Relaxed surfaces of Cr2B (I4/mcm)

Miller indices refer to the conventional cell with roughly a = 5.2 Å, c = 4.3 Å. A slab's termination, or an adsorbate's site, needn't be the most stable one. Unless it was free, the lattice is the bulk crystal's, which may come from another functional.

A (321) slab (16 B and 32 Cr atoms), relaxed in r2SCAN with the first 18 atoms held:
48
Lattice="4.1895 0 0 1.1884 9.8375 0 0 0 24.9178" pbc="T T F"
Cr 3.708 4.983 10.494
Cr 4.784 7.131 10.951
B 1.613 5.206 11.059
Cr 3.637 0.001 11.172
Cr 2.703 8.708 11.618
B 0.538 3.503 11.731
Cr 1.557 1.578 11.838
Cr 2.633 3.726 12.295
B 3.652 1.801 12.402
Cr 2.675 6.434 12.515
Cr 4.742 5.304 12.961
B 2.576 0.099 13.074
Cr 4.784 8.011 13.181
Cr 0.481 0.322 13.639
B 2.689 8.234 13.746
Cr 0.524 3.029 13.859
Cr 2.59 1.899 14.305
B 1.613 6.532 14.418
Cr 0.546 0.442 7.376
Cr 3.673 9.128 7.681
B 1.662 3.857 7.842
Cr 2.736 1.949 7.954
B 0.676 2.453 8.086
Cr 3.719 4.226 8.32
Cr 3.782 6.847 8.586
Cr 1.662 5.67 8.916
Cr 1.688 8.322 9.008
B 3.561 0.343 9.126
Cr 1.48 0.765 9.572
B 3.772 8.66 9.723
Cr 1.613 3.38 9.892
Cr 3.696 2.275 10.209
B 2.668 6.904 10.4
Cr 2.672 4.571 14.559
B 4.778 4.919 15.018
Cr 3.694 6.787 15.012
Cr 3.702 9.479 15.283
Cr 1.576 8.328 15.565
B 3.65 2.962 15.901
Cr 0.588 1.14 15.985
Cr 1.56 3.414 16.193
B 2.691 1.573 16.387
Cr 1.557 6.043 16.561
Cr 3.726 4.873 16.839
Cr 3.66 7.503 17.168
B 2.452 9.269 17.302
Cr 4.599 9.619 17.398
B 1.561 7.84 17.651

A (111) slab (32 B and 64 Cr atoms), relaxed in r2SCAN:
96
Lattice="7.2237 0 0 0 11.1481 0 0 0 25.284" pbc="T T F"
Cr 0.741 7.645 7.261
Cr 2.87 7.645 7.261
Cr 1.806 10.01 7.682
Cr 5.418 4.509 7.795
B 3.635 5.718 7.878
B 7.2 5.718 7.878
B 0.09 0.086 7.97
B 3.522 0.086 7.97
Cr 5.418 6.881 8.104
Cr 1.806 1.322 8.188
Cr 4.142 9.265 8.484
Cr 6.694 9.265 8.484
Cr 0.504 3.715 8.565
Cr 3.108 3.715 8.565
Cr 5.418 0.325 8.948
Cr 1.806 5.998 8.865
B 3.713 1.62 8.951
B 7.123 1.62 8.951
B 0.024 7.269 9.224
B 3.587 7.269 9.224
Cr 5.418 2.941 9.385
Cr 1.806 8.504 9.447
Cr 4.234 5.317 9.918
Cr 6.601 5.317 9.918
Cr 0.634 10.893 9.967
Cr 2.978 10.893 9.967
Cr 1.806 2.113 10.295
Cr 5.418 7.704 10.319
B 0 3.366 10.632
B 3.612 3.366 10.632
B 0.003 8.897 10.579
B 3.609 8.897 10.579
Cr 1.806 4.529 10.774
Cr 5.418 10.114 10.762
Cr 4.201 1.338 11.227
Cr 6.634 1.338 11.227
Cr 0.616 6.911 11.276
Cr 2.996 6.911 11.276
Cr 5.418 3.732 11.729
Cr 1.806 9.313 11.766
B 0.009 4.914 11.945
B 3.603 4.914 11.945
B 3.616 10.527 11.99
B 7.219 10.527 11.99
Cr 1.806 0.569 12.195
Cr 5.418 6.133 12.182
Cr 0.616 2.956 12.649
Cr 2.996 2.956 12.649
Cr 4.228 8.532 12.635
Cr 6.607 8.532 12.635
Cr 1.806 5.354 13.102
Cr 5.418 10.919 13.089
B 0.004 0.96 13.294
B 3.608 0.96 13.294
B 3.621 6.574 13.339
B 7.215 6.574 13.339
Cr 5.418 2.174 13.518
Cr 1.806 7.755 13.555
Cr 4.228 4.576 14.008
Cr 6.608 4.576 14.008
Cr 0.59 10.149 14.057
Cr 3.022 10.149 14.057
Cr 1.806 1.374 14.523
Cr 5.418 6.959 14.51
B 3.615 2.59 14.705
B 7.221 2.59 14.705
B 0 8.121 14.652
B 3.611 8.121 14.652
Cr 1.806 3.784 14.965
Cr 5.418 9.375 14.989
Cr 4.246 0.594 15.317
Cr 6.59 0.594 15.317
Cr 0.623 6.17 15.366
Cr 2.989 6.17 15.366
Cr 5.418 2.983 15.837
Cr 1.806 8.546 15.899
B 3.636 4.219 16.06
B 7.199 4.219 16.06
Cr 1.806 0.014 16.336
B 0.101 9.867 16.333
B 3.511 9.867 16.333
Cr 5.418 5.489 16.419
Cr 4.116 7.772 16.719
Cr 6.72 7.772 16.719
Cr 0.53 2.223 16.8
Cr 3.082 2.223 16.8
Cr 5.418 10.166 17.096
Cr 1.806 4.606 17.18
B 3.702 0.253 17.314
B 7.133 0.253 17.314
B 0.023 5.769 17.406
B 3.589 5.769 17.406
Cr 1.806 6.978 17.489
Cr 5.418 1.478 17.602
Cr 4.353 3.843 18.023
Cr 6.482 3.843 18.023

A (103) slab (16 B and 32 Cr atoms), relaxed in r2SCAN:
48
Lattice="5.108 0 0 -2.554 7.9506 0 0 0 24.7378" pbc="T T F"
Cr 0.91 3.325 7.373
Cr 3.442 4.096 7.524
B 2.565 7.477 7.539
Cr 1.678 5.659 7.895
B 2.566 2.158 8.052
Cr -0.849 6.498 8.099
Cr 3.45 0.27 8.463
Cr 0.897 1.033 8.643
B -0.01 4.627 8.743
Cr -0.828 2.704 9.175
B 2.557 7.074 9.32
Cr 1.687 3.53 9.447
B 2.557 1.622 9.937
Cr 3.404 5.171 9.892
Cr 0.852 6.003 10.113
Cr -0.84 7.657 10.519
Cr 4.244 0.516 10.742
B -0.005 4.07 10.693
Cr 0.854 2.126 11.23
B 2.561 6.548 11.335
Cr 3.396 2.958 11.466
Cr 1.711 4.61 11.928
B 2.554 1.032 12.053
Cr -0.85 5.435 12.159
Cr 0.85 7.065 12.579
B 0 3.518 12.684
Cr -1.711 7.891 12.809
Cr 4.266 1.592 13.272
B 2.547 5.952 13.402
Cr 1.7 2.424 13.508
B 2.559 0.48 14.045
Cr 3.418 4.034 13.996
Cr 0.84 4.844 14.219
Cr -0.852 6.497 14.625
B -0.003 2.928 14.8
Cr 1.704 7.33 14.846
Cr 0.867 1.02 15.291
B 2.551 5.426 15.418
Cr 3.382 1.846 15.563
B 0.01 7.873 15.994
Cr 1.657 3.517 16.094
Cr -0.897 4.28 16.274
Cr 0.849 6.002 16.639
B -0.012 2.392 16.686
Cr -1.678 6.842 16.842
Cr 4.22 0.454 17.214
B 2.543 5.024 17.199
Cr 1.644 1.225 17.365

A (310) slab (14 B and 28 Cr atoms), relaxed in r2SCAN:
42
Lattice="4.2455 0 0 -2.1228 8.0764 0 0 0 24.5148" pbc="T T F"
Cr 2.123 5.124 7.218
Cr 2.123 7.747 7.316
B 0.854 1.647 7.453
B 3.391 1.647 7.453
Cr 0 3.563 7.793
Cr 0 6.121 7.806
Cr 2.123 0.318 8.573
Cr 2.123 2.902 8.638
B -1.189 4.846 9.073
B 1.189 4.846 9.073
Cr 2.123 6.8 9.268
Cr 0 1.363 9.412
Cr 0 3.499 10.339
Cr 0 6.165 10.368
B -0.961 8.075 10.618
B 0.961 8.075 10.618
Cr 2.123 1.907 10.901
Cr 2.123 4.553 10.953
Cr 0 1.314 11.992
Cr 2.123 6.742 11.977
B 0.973 3.231 12.257
B 3.273 3.231 12.257
Cr 0 5.148 12.523
Cr 0 7.796 12.538
Cr 2.123 1.909 13.561
Cr 2.123 4.554 13.614
B -1.162 6.462 13.897
B 1.162 6.462 13.897
Cr 0 0.296 14.147
Cr 0 2.962 14.176
Cr 0 5.098 15.103
Cr 0 7.738 15.247
B 1.189 1.615 15.442
B 3.057 1.615 15.442
Cr 2.123 3.559 15.877
Cr 2.123 6.143 15.942
Cr 0 0.34 16.709
Cr 0 2.899 16.722
B -0.854 4.814 17.062
B 0.854 4.814 17.062
Cr 0 6.79 17.199
Cr 2.123 1.337 17.297

A (321) slab (32 B and 64 Cr atoms), relaxed in r2SCAN:
96
Lattice="4.1895 0 0 -1.8127 19.675 0 0 0 25.4768" pbc="T T F"
Cr 0.541 0.443 7.384
Cr 0.683 18.979 7.687
B 1.632 3.867 7.842
B 2.916 13.726 7.839
Cr 2.727 1.957 7.954
B 0.666 2.454 8.08
Cr -0.13 11.958 8.073
B 2.012 12.321 8.2
Cr 3.699 4.216 8.31
Cr 0.795 14.091 8.319
Cr 0.814 16.726 8.589
Cr -0.505 6.844 8.678
Cr 1.622 5.666 8.915
Cr -1.265 15.547 8.887
Cr -1.302 18.182 9.014
B 3.56 0.356 9.143
B 0.539 10.17 9.121
Cr 1.666 8.327 9.302
B -0.419 8.791 9.544
Cr 2.636 10.607 9.501
Cr 1.476 0.778 9.58
B 0.785 18.533 9.729
Cr 1.588 3.374 9.906
Cr 2.87 13.294 9.936
Cr 3.692 2.275 10.199
Cr 0.728 12.107 10.172
B -0.315 16.736 10.41
Cr 3.694 4.923 10.473
B 2.575 6.771 10.484
Cr 0.785 14.824 10.468
Cr 0.494 7.162 10.907
Cr 1.793 16.997 10.937
B 1.603 5.252 11.048
B -1.288 15.156 11.014
Cr 3.635 0.011 11.208
Cr 0.602 9.831 11.216
Cr 2.671 8.703 11.57
Cr -0.311 18.561 11.606
B 0.49 3.444 11.762
Cr 2.774 11.386 11.807
B 1.699 13.267 11.772
Cr 1.572 1.57 11.854
Cr 2.606 3.728 12.295
Cr -0.36 13.583 12.284
B 3.684 1.864 12.358
B 0.706 11.707 12.355
Cr -0.285 16.295 12.524
Cr 2.631 6.431 12.565
Cr 1.784 15.143 12.912
Cr 0.51 5.28 12.953
B 2.544 0.036 13.119
B -0.481 9.868 13.121
Cr 0.586 7.992 13.192
Cr 1.809 17.846 13.182
Cr 0.467 0.329 13.622
B 2.717 8.308 13.705
Cr 1.641 10.189 13.67
B -0.264 18.131 13.715
Cr 0.537 3.014 13.871
Cr 1.745 12.872 13.907
Cr 2.593 1.889 14.268
Cr -0.377 11.744 14.261
B -1.377 16.323 14.429
Cr 2.623 4.578 14.54
B 1.514 6.419 14.462
Cr -0.268 14.413 14.57
Cr -0.56 6.75 15.008
B 1.84 14.804 14.993
Cr 0.721 16.652 15.003
B 0.54 4.839 15.066
Cr -0.502 9.468 15.305
Cr 0.724 19.3 15.278
Cr 1.545 8.281 15.54
Cr -1.363 18.201 15.57
B 3.63 3.041 15.748
Cr 0.562 1.122 15.897
B 0.645 12.784 15.932
Cr 1.779 10.968 15.976
Cr 2.749 13.248 16.175
B 2.668 1.544 16.334
B -0.313 11.405 16.356
Cr 1.528 3.393 16.463
Cr 1.49 6.028 16.59
Cr -1.396 15.909 16.562
Cr 0.731 14.731 16.799
Cr 3.601 4.849 16.888
Cr -0.57 7.484 17.158
Cr 0.716 17.359 17.166
B 2.403 9.254 17.277
Cr 0.356 9.617 17.403
B -0.441 19.12 17.397
Cr 1.688 19.618 17.523
B 1.499 7.848 17.637
B -1.406 17.708 17.635
Cr 3.732 2.596 17.79
Cr 1.497 1.456 18.093
